Relaxed point defects in Mg4Sb2O9 (P-3c1)

Each is one defect in a periodic cell, named by the atoms that it adds and removes. Nearby atoms may have rearranged, and its site needn't be the most stable one. Unless it was free, the lattice is the bulk crystal's, which may come from another functional.

One O vacancy (Mg32O71Sb16, charge +1, atomic moments summing to 0.6 μB), loosely relaxed in r2SCAN:
119
Lattice="10.3377 0 0 5.1689 8.9527 0 0 0 13.9624" pbc="T T T"
Mg 5.178 2.997 0.227
Mg 10.338 3.005 0.233
Mg 7.763 7.463 0.234
Mg 12.906 7.459 0.218
O 3.393 0.142 1.224
O 8.556 0.135 1.188
O 1.011 1.462 1.229
O 6.144 1.456 1.195
O 3.353 2.943 1.157
O 8.521 2.889 1.202
O 6.008 4.615 1.197
O 11.173 4.618 1.191
O 8.744 5.931 1.196
O 3.588 5.965 1.2
O 5.962 7.383 1.226
O 11.095 7.373 1.195
Sb 10.291 0.009 1.981
Sb 7.76 4.479 2.013
Sb 12.926 4.517 2.003
Sb 10.334 8.95 2.01
Mg 2.661 1.607 2.505
Mg 7.725 1.505 2.6
Mg 5.19 5.956 2.611
Mg 10.332 5.967 2.6
O 6.641 -0.001 3.49
O 4.412 1.281 3.488
O 9.626 1.282 3.489
O 1.857 3.193 3.475
O 7.007 3.192 3.49
O 4.065 4.481 3.484
O 9.233 4.47 3.496
O 7.025 5.758 3.505
O 12.176 5.759 3.49
O 4.457 7.669 3.492
O 9.581 7.67 3.492
Mg 5.163 2.985 4.38
Mg 10.359 2.995 4.369
Mg 12.894 7.446 4.38
Mg 7.83 7.344 4.475
Sb 5.165 0.002 4.97
Sb 7.756 4.434 4.977
Sb 2.59 4.473 4.967
Sb 15.459 8.943 4.999
O 5.927 1.579 5.785
O 11.131 1.568 5.754
O 3.576 3.021 5.784
O 8.756 2.987 5.781
O 6.004 4.334 5.788
O 11.177 4.336 5.783
O 8.521 6.008 5.823
O 13.69 6.063 5.777
O 6.18 7.49 5.752
O 11.312 7.496 5.786
O 8.561 8.809 5.756
O 13.724 8.816 5.792
Mg 2.594 1.489 6.746
Mg 5.169 5.947 6.747
Mg 7.737 1.492 6.762
Mg 10.346 5.955 6.754
Mg 5.165 2.98 7.233
Mg 10.339 2.987 7.237
Mg 12.914 7.451 7.241
Mg 7.759 7.451 7.27
O 1.748 0.127 8.168
O 6.921 0.127 8.178
O 4.179 1.441 8.166
O 9.355 1.442 8.161
O 1.823 2.889 8.173
O 6.991 2.892 8.175
O 4.334 4.604 8.173
O 9.506 4.6 8.182
O 6.76 5.923 8.177
O 11.933 5.922 8.174
O 4.416 7.375 8.156
O 9.579 7.37 8.175
Sb 2.584 4.472 8.995
Sb 7.754 4.473 8.998
Sb 5.17 8.951 8.998
Sb 10.339 8.951 8.997
Mg 2.585 1.491 9.589
Mg 7.753 1.492 9.595
Mg 5.168 5.965 9.59
Mg 10.338 5.965 9.595
O 3.688 0 10.472
O 8.858 0 10.471
O 5.908 1.282 10.47
O 11.076 1.281 10.472
O 3.324 3.194 10.47
O 8.493 3.192 10.475
O 6.275 4.477 10.471
O 11.444 4.476 10.472
O 8.493 5.758 10.472
O 13.661 5.76 10.467
O 5.907 7.67 10.471
O 11.077 7.67 10.473
Mg 5.17 2.986 11.348
Mg 12.922 7.46 11.348
Mg 10.337 2.987 11.352
Mg 7.753 7.461 11.353
Sb 0.001 0.001 11.945
Sb 5.17 0.001 11.945
Sb 2.585 4.479 11.945
Sb 7.753 4.48 11.948
O 4.41 1.582 12.768
O 9.585 1.577 12.787
O 6.764 3.03 12.769
O 11.929 3.029 12.766
O 9.502 4.348 12.769
O 4.337 4.352 12.761
O 6.992 6.063 12.77
O 12.16 6.06 12.768
O 9.348 7.511 12.776
O 14.524 7.51 12.781
O 6.917 8.825 12.774
O 12.09 8.825 12.764
Mg 2.59 1.5 13.672
Mg 7.745 1.501 13.702
Mg 5.171 5.965 13.705
Mg 10.334 5.971 13.71

One interstitial O atom (Mg32O73Sb16, charge -1, atomic moments summing to 0.9 μB), loosely relaxed in r2SCAN:
121
Lattice="10.3377 0 0 5.1689 8.9527 0 0 0 13.9624" pbc="T T T"
O 0.807 0.689 0.213
Mg 5.15 2.979 0.238
Mg 10.32 2.956 0.243
Mg 7.727 7.468 0.199
Mg 12.922 7.468 0.255
O 3.374 0.144 1.191
O 8.552 0.136 1.215
O 6.123 1.447 1.188
O 3.312 2.878 1.187
O 8.459 2.899 1.158
O 5.976 4.582 1.193
O 11.172 4.64 1.181
O 3.556 5.918 1.185
O 8.726 5.926 1.183
O 11.08 7.38 1.187
O 5.936 7.291 1.253
O 11.053 1.92 1.842
Sb 0.017 0.026 1.954
Sb 7.732 4.476 2.003
Sb 12.911 4.474 2.021
Sb 10.303 8.951 2.009
Mg 7.739 1.476 2.604
Mg 5.156 5.976 2.614
Mg 10.328 5.967 2.598
Mg 2.57 1.515 2.658
O 4.413 1.283 3.494
O 7.003 3.184 3.487
O 4.071 4.482 3.491
O 9.232 4.458 3.473
O 7.01 5.742 3.492
O 12.174 5.768 3.492
O 9.569 7.666 3.48
O 14.755 7.653 3.49
O 6.634 8.939 3.482
O 11.788 8.941 3.484
O 9.473 1.22 3.605
O 1.88 3.225 3.551
Mg 10.332 2.933 4.323
Mg 5.165 2.986 4.373
Mg 7.729 7.453 4.363
Mg 12.92 7.464 4.365
Sb 7.755 4.462 4.955
Sb 12.922 4.482 4.98
Sb 10.331 8.941 4.959
Sb 15.472 8.929 4.957
O 5.931 1.567 5.783
O 11.101 1.556 5.779
O 3.579 3.025 5.799
O 8.738 3.02 5.794
O 6.005 4.338 5.789
O 11.167 4.339 5.794
O 8.515 6.049 5.776
O 13.69 6.055 5.796
O 6.153 7.489 5.78
O 11.313 7.486 5.78
O 8.579 8.816 5.782
O 13.74 8.781 5.827
Mg 2.574 1.482 6.735
Mg 7.762 1.473 6.736
Mg 5.174 5.966 6.74
Mg 10.332 5.952 6.729
Mg 5.171 2.973 7.213
Mg 10.34 2.961 7.205
Mg 12.933 7.449 7.223
Mg 7.746 7.458 7.213
O 1.749 0.118 8.182
O 6.931 0.118 8.166
O 4.186 1.443 8.161
O 9.359 1.437 8.183
O 1.825 2.884 8.172
O 6.987 2.875 8.166
O 4.344 4.592 8.176
O 9.51 4.592 8.163
O 6.772 5.917 8.164
O 11.939 5.915 8.169
O 4.407 7.352 8.176
O 9.58 7.357 8.159
Sb 2.591 4.464 8.986
Sb 7.755 4.459 8.972
Sb 5.167 8.929 9.026
Sb 10.349 8.943 8.97
Mg 2.586 1.469 9.585
Mg 7.773 1.471 9.597
Mg 5.171 5.964 9.586
Mg 10.35 5.962 9.573
O 8.483 3.198 10.443
O 8.507 5.732 10.445
O 8.894 8.926 10.426
O 0.752 1.29 10.469
O 5.919 1.267 10.461
O 3.323 3.182 10.468
O 6.277 4.469 10.459
O 11.447 4.471 10.462
O 3.329 5.74 10.471
O 5.894 7.653 10.452
O 11.11 7.66 10.453
O 14.047 8.948 10.476
Mg 7.762 7.406 11.246
Mg 5.172 2.973 11.343
Mg 10.324 2.989 11.32
Mg 12.975 7.473 11.359
Sb 7.752 4.458 11.946
Sb 10.348 8.921 11.932
Sb 0.065 0.063 12.045
Sb 12.917 4.471 11.952
O 7.121 8.763 12.495
O 9.432 1.663 12.611
O 4.428 1.563 12.742
O 9.509 4.358 12.749
O 6.984 6.037 12.749
O 9.382 7.463 12.742
O 6.74 3.022 12.751
O 11.928 3.012 12.757
O 4.328 4.334 12.765
O 12.176 6.063 12.76
O 14.559 7.529 12.79
O 12.091 8.809 12.764
Mg 2.619 1.448 13.635
Mg 7.725 1.49 13.703
Mg 5.17 5.96 13.736
Mg 10.344 5.962 13.716

One interstitial Mg atom (Mg33O72Sb16, charge +2), loosely relaxed in r2SCAN:
121
Lattice="10.3377 0 0 5.1689 8.9527 0 0 0 13.9624" pbc="T T T"
Mg 10.346 2.966 0.225
Mg 7.754 7.457 0.225
Mg 12.941 7.456 0.226
O 3.43 0.135 1.209
O 8.581 0.137 1.201
O 1.019 1.448 1.202
O 6.071 1.535 1.23
O 3.486 2.922 1.232
O 8.511 2.882 1.21
O 5.979 4.468 1.232
O 11.155 4.588 1.207
O 3.592 5.909 1.211
O 8.756 5.947 1.206
O 5.935 7.341 1.201
O 11.132 7.344 1.207
Sb 7.799 4.488 2.007
Sb 12.895 4.488 2.007
Sb 5.178 8.944 2.01
Sb 10.347 8.902 2.004
Mg 5.18 2.975 2.354
Mg 2.559 1.446 2.637
Mg 7.813 1.471 2.64
Mg 5.164 6.009 2.636
Mg 10.348 5.959 2.631
O 6.639 0.009 3.482
O 9.626 1.278 3.489
O 4.474 1.391 3.481
O 1.879 3.193 3.483
O 6.9 3.157 3.481
O 4.157 4.378 3.48
O 9.215 4.439 3.49
O 7.016 5.724 3.482
O 12.229 5.741 3.49
O 9.596 7.701 3.49
O 14.762 7.677 3.488
O 6.653 8.926 3.489
Mg 10.349 2.963 4.387
Mg 7.749 7.457 4.387
Mg 12.942 7.461 4.388
Mg 5.175 2.976 4.78
Sb 2.579 4.463 4.994
Sb 7.764 4.481 4.993
Sb 5.178 8.943 4.981
Sb 10.357 8.936 4.995
O 11.113 1.578 5.781
O 8.729 3.002 5.764
O 11.155 4.341 5.765
O 13.716 6.038 5.765
O 8.537 6.068 5.764
O 6.168 7.486 5.782
O 11.345 7.472 5.765
O 8.593 8.839 5.764
O 13.758 8.816 5.78
O 5.933 1.534 5.878
O 3.549 3.043 5.878
O 6.048 4.352 5.877
Mg 10.346 5.961 6.75
Mg 2.575 1.477 6.777
Mg 7.776 1.472 6.777
Mg 5.18 5.977 6.777
Mg 10.343 2.973 7.239
Mg 7.759 7.457 7.239
Mg 12.936 7.451 7.24
Mg 5.176 2.975 7.417
O 1.757 0.12 8.178
O 6.937 0.109 8.181
O 4.176 1.434 8.207
O 9.36 1.443 8.177
O 1.816 2.886 8.181
O 7.012 2.879 8.206
O 4.344 4.613 8.207
O 9.513 4.604 8.159
O 6.78 5.933 8.181
O 11.938 5.917 8.16
O 4.414 7.366 8.177
O 9.587 7.36 8.16
Sb 7.771 4.481 8.988
Sb 12.914 4.47 8.99
Sb 5.175 8.946 8.997
Sb 10.355 8.927 8.989
Mg 2.587 1.472 9.603
Mg 7.775 1.485 9.603
Mg 5.169 5.972 9.603
Mg 10.346 5.959 9.589
O 0.752 1.27 10.48
O 5.924 1.256 10.456
O 3.315 3.19 10.457
O 8.518 3.2 10.466
O 6.293 4.483 10.456
O 11.44 4.47 10.478
O 8.509 5.758 10.477
O 13.65 5.757 10.467
O 5.913 7.662 10.479
O 11.089 7.651 10.478
O 8.871 8.923 10.466
O 14.036 8.949 10.481
Mg 5.178 2.976 11.194
Mg 7.755 7.449 11.35
Mg 10.352 2.972 11.35
Mg 12.931 7.459 11.35
Sb 7.775 4.466 11.929
Sb 12.923 4.48 11.93
Sb 5.176 8.946 11.943
Sb 10.34 8.932 11.929
O 4.374 1.571 12.702
O 6.794 2.983 12.703
O 4.363 4.374 12.703
O 9.601 1.577 12.779
O 11.97 3.032 12.798
O 9.51 4.331 12.783
O 7.001 6.017 12.798
O 12.176 6.05 12.785
O 9.353 7.499 12.783
O 14.516 7.507 12.777
O 6.921 8.797 12.777
O 12.07 8.829 12.799
Mg 2.583 1.458 13.693
Mg 7.787 1.487 13.694
Mg 5.162 5.981 13.692
Mg 10.347 5.96 13.693
Mg 5.176 2.976 13.843

O in place of one Mg atom (Mg31O73Sb16, charge -4), loosely relaxed in r2SCAN:
120
Lattice="10.3377 0 0 5.1689 8.9527 0 0 0 13.9624" pbc="T T T"
Mg 5.145 2.955 0.218
Mg 7.746 7.446 0.232
Mg 12.921 7.417 0.216
Mg 10.34 2.991 0.276
O 8.578 0.101 1.145
O 0.979 1.424 1.148
O 3.344 2.868 1.139
O 8.46 2.878 1.118
O 5.985 4.584 1.105
O 3.618 5.898 1.067
O 8.689 5.906 1.11
O 11.106 7.388 1.117
O 3.407 0.105 1.184
O 6.13 1.416 1.168
O 11.203 4.584 1.212
O 5.928 7.38 1.155
Sb 2.662 4.487 2.026
Sb 7.707 4.476 1.964
Sb 10.332 8.896 2.003
Sb 15.487 8.946 2.011
Mg 2.558 1.533 2.612
Mg 7.749 1.511 2.604
Mg 5.15 5.972 2.579
Mg 10.445 5.742 3.001
O 12.405 5.914 3.279
O 9.562 1.22 3.429
O 1.947 3.24 3.45
O 9.062 4.396 3.359
O 4.148 4.481 3.4
O 6.96 5.759 3.441
O 1.505 0.026 3.47
O 4.414 1.247 3.47
O 6.923 3.148 3.463
O 9.606 7.627 3.493
O 4.474 7.663 3.469
O 11.811 8.947 3.477
Mg 5.084 3.037 4.353
Mg 7.701 7.424 4.351
Mg 12.985 7.462 4.356
Sb 10.348 0.127 4.938
Sb 7.799 4.387 4.917
O 10.805 5.023 4.908
Sb 5.159 0.007 4.952
Sb 12.649 4.475 5.048
O 3.527 3.023 5.737
O 13.654 6.063 5.727
O 5.898 1.59 5.781
O 6.018 4.338 5.761
O 8.429 6.04 5.763
O 6.118 7.553 5.752
O 11.342 7.588 5.833
O 8.584 8.803 5.785
O 13.765 8.853 5.769
O 11.158 1.533 5.922
O 8.647 3.029 5.944
Mg 10.354 5.919 6.607
Mg 5.135 5.962 6.618
Mg 7.717 1.48 6.738
Mg 2.593 1.469 6.794
O 11.843 4.377 6.889
Mg 10.342 2.945 7.121
Mg 5.14 2.995 7.169
Mg 7.724 7.414 7.174
Mg 12.931 7.464 7.208
O 4.269 4.577 8.128
O 4.418 7.359 8.14
O 1.794 0.01 8.233
O 6.922 0.142 8.181
O 4.202 1.426 8.174
O 9.335 1.424 8.197
O 6.936 2.866 8.215
O 9.501 4.603 8.173
O 6.728 5.893 8.157
O 9.54 7.354 8.169
O 1.758 2.601 8.399
O 11.997 6.215 8.468
Sb 12.745 4.422 8.715
Sb 7.743 4.457 8.96
Sb 5.185 8.924 8.972
Sb 10.339 8.917 8.979
Mg 5.088 5.905 9.532
Mg 7.748 1.469 9.586
Mg 10.331 5.967 9.582
Mg 2.613 1.448 9.682
O 11.413 4.43 10.402
O 0.726 1.221 10.502
O 5.898 1.255 10.469
O 3.341 3.158 10.461
O 8.495 3.172 10.459
O 6.274 4.455 10.45
O 3.346 5.727 10.486
O 8.484 5.741 10.456
O 5.88 7.621 10.468
O 11.047 7.665 10.495
O 8.852 8.912 10.481
O 14.012 8.919 10.456
Mg 5.151 2.967 11.324
Mg 10.349 2.963 11.343
Mg 7.732 7.429 11.341
Mg 12.913 7.394 11.302
Sb 2.601 4.452 11.837
Sb 7.751 4.452 11.928
Sb 15.484 8.919 11.941
Sb 10.336 8.915 11.953
O 6.758 2.984 12.722
O 11.93 3.014 12.719
O 4.338 4.3 12.733
O 9.5 4.327 12.749
O 6.968 6.037 12.726
O 12.133 6.01 12.72
O 14.505 7.471 12.749
O 6.915 8.8 12.747
O 12.103 8.805 12.736
O 4.394 1.543 12.758
O 9.562 1.558 12.751
O 9.336 7.466 12.761
Mg 2.565 1.494 13.718
Mg 7.747 1.464 13.723
Mg 5.15 5.927 13.682
Mg 10.346 5.932 13.813

O in place of one Mg atom (Mg31O73Sb16, charge -3, atomic moments summing to 0.9 μB), loosely relaxed in r2SCAN:
120
Lattice="10.3377 0 0 5.1689 8.9527 0 0 0 13.9624" pbc="T T T"
Mg 5.155 2.972 0.22
Mg 7.749 7.449 0.234
Mg 12.917 7.425 0.221
Mg 10.338 2.979 0.259
O 8.576 0.105 1.145
O 3.348 2.879 1.145
O 8.484 2.893 1.141
O 6.003 4.591 1.144
O 3.596 5.903 1.113
O 8.732 5.92 1.137
O 3.413 0.117 1.174
O 0.98 1.421 1.151
O 6.144 1.433 1.165
O 11.199 4.596 1.151
O 5.928 7.37 1.16
O 11.088 7.368 1.152
Sb 2.62 4.476 2.016
Sb 7.74 4.483 2.002
Sb 10.331 8.933 2
Sb 15.489 8.938 2.011
Mg 2.553 1.517 2.612
Mg 7.769 1.503 2.606
Mg 5.158 5.963 2.596
Mg 10.37 5.903 2.651
O 12.265 5.835 3.344
O 9.568 1.208 3.434
O 1.922 3.22 3.444
O 9.15 4.51 3.404
O 1.496 0.008 3.468
O 4.428 1.273 3.458
O 6.994 3.167 3.465
O 4.096 4.494 3.45
O 6.971 5.759 3.459
O 4.45 7.647 3.466
O 9.593 7.657 3.478
O 11.812 8.945 3.466
Mg 5.148 3.033 4.346
Mg 12.954 7.44 4.349
Mg 7.709 7.434 4.362
Sb 5.154 0.013 4.947
Sb 10.34 0.104 4.942
Sb 7.84 4.417 4.939
Sb 12.766 4.424 4.996
O 10.847 4.886 5.168
O 3.595 2.978 5.71
O 13.648 6.042 5.726
O 5.923 1.583 5.77
O 6.042 4.342 5.753
O 8.457 6.065 5.786
O 6.117 7.534 5.753
O 11.331 7.576 5.815
O 8.583 8.814 5.782
O 13.754 8.832 5.766
O 11.15 1.5 5.931
O 8.648 3.022 5.941
Mg 5.141 5.955 6.621
Mg 7.721 1.471 6.732
Mg 10.334 6 6.729
Mg 2.593 1.482 6.783
O 11.892 4.177 6.795
Mg 10.323 2.921 7.107
Mg 5.156 2.988 7.161
Mg 7.707 7.43 7.181
Mg 12.93 7.464 7.192
O 4.261 4.577 8.117
O 4.404 7.356 8.145
O 1.788 0.029 8.242
O 6.918 0.128 8.178
O 4.196 1.435 8.176
O 9.33 1.423 8.196
O 6.936 2.864 8.212
O 9.504 4.603 8.174
O 6.725 5.891 8.155
O 9.527 7.367 8.179
O 11.913 6.128 8.335
O 1.748 2.638 8.419
Sb 12.771 4.426 8.787
Sb 7.742 4.455 8.959
Sb 5.177 8.925 8.979
Sb 10.335 8.93 8.981
Mg 5.098 5.911 9.528
Mg 7.747 1.47 9.582
Mg 10.315 5.968 9.599
Mg 2.606 1.443 9.682
O 11.405 4.447 10.422
O 13.635 5.726 10.427
O 0.724 1.224 10.504
O 5.899 1.26 10.47
O 3.335 3.175 10.458
O 8.487 3.175 10.457
O 6.264 4.459 10.451
O 8.474 5.746 10.456
O 5.873 7.619 10.47
O 11.057 7.664 10.481
O 8.854 8.917 10.484
O 14.007 8.922 10.462
Mg 5.152 2.971 11.327
Mg 10.339 2.96 11.338
Mg 7.726 7.433 11.341
Mg 12.914 7.41 11.311
Sb 2.591 4.454 11.853
Sb 7.741 4.455 11.921
Sb 10.334 8.926 11.946
Sb 15.484 8.92 11.943
O 6.754 2.994 12.732
O 11.929 3.013 12.72
O 4.333 4.326 12.73
O 9.493 4.328 12.74
O 6.976 6.036 12.744
O 12.143 6.026 12.714
O 14.501 7.466 12.748
O 6.912 8.799 12.749
O 4.394 1.555 12.755
O 9.559 1.56 12.754
O 9.34 7.473 12.755
O 12.09 8.805 12.75
Mg 2.567 1.492 13.717
Mg 7.749 1.475 13.723
Mg 5.155 5.939 13.705
Mg 10.342 5.936 13.725
